Relaxed surfaces of Ba6PtGeP (C2)

Miller indices refer to the conventional cell with roughly a = 8.0 Å, b = 13.8 Å, c = 8.3 Å, beta = 108.7°. A slab's termination, or an adsorbate's site, needn't be the most stable one. Unless it was free, the lattice is the bulk crystal's, which may come from another functional.

A (001) slab (12 Ba, 2 Ge, 2 P and 2 Pt atoms, net moment 1.3 μB), relaxed in r2SCAN:
18
Lattice="8.1574 0 0 4.0787 7.0702 0 0 0 27.0339" pbc="T T F"
Ba 8.288 2.35 7.971
Ba 4.043 4.821 7.965
Ba 8.103 6.968 7.973
Ge 5.449 2.358 9.491
P 9.535 4.713 9.626
Pt 1.372 0.003 9.658
Ba 2.704 2.358 11.341
Ba 6.821 4.736 11.328
Ba 10.904 7.044 11.334
Ba 5.439 2.358 15.692
Ba 9.479 4.736 15.705
Ba 5.397 7.044 15.7
Pt 6.771 0.003 17.376
P 6.766 4.713 17.408
Ge 2.694 2.358 17.542
Ba 8.013 2.35 19.063
Ba 4.1 4.821 19.069
Ba 8.198 6.968 19.061
